Relaxed crystal structures

KCuPdO2 (Imma), relaxed in r2SCAN:
{"group": "Imma", "cell": {"a": 5.802, "b": 6.419, "c": 9.008}, "sites": [["K", "4e", 0, 0.25, 0.6096], ["Cu", "4a", 0, 0, 0], ["Pd", "4c", 0.25, 0.25, 0.25], ["O", "8h", 0, 0.0383, 0.1977]]}

CsK2CuO2 (I4/mmm), relaxed in r2SCAN:
{"group": "I4/mmm", "cell": {"a": 5.27, "c": 9.67}, "sites": [["Cs", "2a", 0, 0, 0], ["K", "4d", 0, 0.5, 0.25], ["Cu", "2b", 0, 0, 0.5], ["O", "4e", 0, 0, 0.3154]]}

KNa4CuO3 (P4mm), relaxed in r2SCAN:
{"group": "P4mm", "cell": {"a": 4.097, "c": 8.395}, "sites": [["Cu", "1a", 0, 0, 0], ["O", "1a", 0, 0, 0.216], ["O", "1a", 0, 0, 0.7894], ["K", "1b", 0.5, 0.5, 0.068], ["Na", "2c", 0.5, 0, 0.3594], ["Na", "2c", 0.5, 0, 0.6766], ["O", "1b", 0.5, 0.5, 0.5033]]}

CsK4CuO3 (P4/mmm), relaxed in PBE:
{"group": "P4/mmm", "cell": {"a": 4.762, "c": 9.349}, "sites": [["Cs", "1a", 0, 0, 0], ["K", "4i", 0, 0.5, 0.3304], ["Cu", "1c", 0.5, 0.5, 0], ["O", "1b", 0, 0, 0.5], ["O", "2h", 0.5, 0.5, 0.194]]}

CsK4CuO3 (P4/mmm), no spin, relaxed in r2SCAN:
{"group": "P4/mmm", "cell": {"a": 4.675, "c": 9.202}, "sites": [["Cs", "1a", 0, 0, 0], ["K", "4i", 0, 0.5, 0.3317], ["Cu", "1c", 0.5, 0.5, 0], ["O", "1b", 0, 0, 0.5], ["O", "2h", 0.5, 0.5, 0.1947]]}

Cs5CuO3 (P4/mmm), relaxed in PBE:
{"group": "P4/mmm", "cell": {"a": 5.206, "c": 10.113}, "sites": [["Cs", "1a", 0, 0, 0], ["Cs", "4i", 0, 0.5, 0.3212], ["Cu", "1c", 0.5, 0.5, 0], ["O", "1b", 0, 0, 0.5], ["O", "2h", 0.5, 0.5, 0.1786]]}

KBa2CuO3 (P4/mmm), relaxed in PBE:
{"group": "P4/mmm", "cell": {"a": 3.983, "c": 9.184}, "sites": [["Cu", "1a", 0, 0, 0], ["O", "2g", 0, 0, 0.1979], ["Ba", "2h", 0.5, 0.5, 0.2354], ["K", "1b", 0, 0, 0.5], ["O", "1d", 0.5, 0.5, 0.5]]}

KBa2CuO3 (P4/mmm), no spin, relaxed in r2SCAN:
{"group": "P4/mmm", "cell": {"a": 3.945, "c": 9.128}, "sites": [["Cu", "1a", 0, 0, 0], ["O", "2g", 0, 0, 0.1971], ["Ba", "2h", 0.5, 0.5, 0.2352], ["K", "1b", 0, 0, 0.5], ["O", "1d", 0.5, 0.5, 0.5]]}

NaBa2CuO3 (P4/mmm), relaxed in PBE:
{"group": "P4/mmm", "cell": {"a": 3.9, "c": 9.051}, "sites": [["Cu", "1a", 0, 0, 0], ["O", "2g", 0, 0, 0.2016], ["Ba", "2h", 0.5, 0.5, 0.2355], ["Na", "1b", 0, 0, 0.5], ["O", "1d", 0.5, 0.5, 0.5]]}

NaBa2CuO3 (P4/mmm), relaxed in r2SCAN:
{"group": "P4/mmm", "cell": {"a": 3.869, "c": 8.984}, "sites": [["Cu", "1a", 0, 0, 0], ["O", "2g", 0, 0, 0.201], ["Ba", "2h", 0.5, 0.5, 0.2348], ["Na", "1b", 0, 0, 0.5], ["O", "1d", 0.5, 0.5, 0.5]]}

KBa3CuO4 (I4mm), relaxed in PBE:
{"group": "I4mm", "cell": {"a": 3.959, "c": 24.15}, "sites": [["Cu", "2a", 0, 0, 0], ["O", "2a", 0, 0, 0.075], ["K", "2a", 0, 0, 0.1932], ["O", "2a", 0, 0, 0.3135], ["Ba", "2a", 0, 0, 0.4151], ["Ba", "2a", 0, 0, 0.5916], ["O", "2a", 0, 0, 0.691], ["Ba", "2a", 0, 0, 0.7937], ["O", "2a", 0, 0, 0.9242]]}

KBa3CuO4 (I4mm), relaxed in r2SCAN:
{"group": "I4mm", "cell": {"a": 3.924, "c": 23.987}, "sites": [["Cu", "2a", 0, 0, 0], ["O", "2a", 0, 0, 0.0747], ["K", "2a", 0, 0, 0.1936], ["O", "2a", 0, 0, 0.3138], ["Ba", "2a", 0, 0, 0.4158], ["Ba", "2a", 0, 0, 0.5918], ["O", "2a", 0, 0, 0.6912], ["Ba", "2a", 0, 0, 0.7944], ["O", "2a", 0, 0, 0.9244]]}
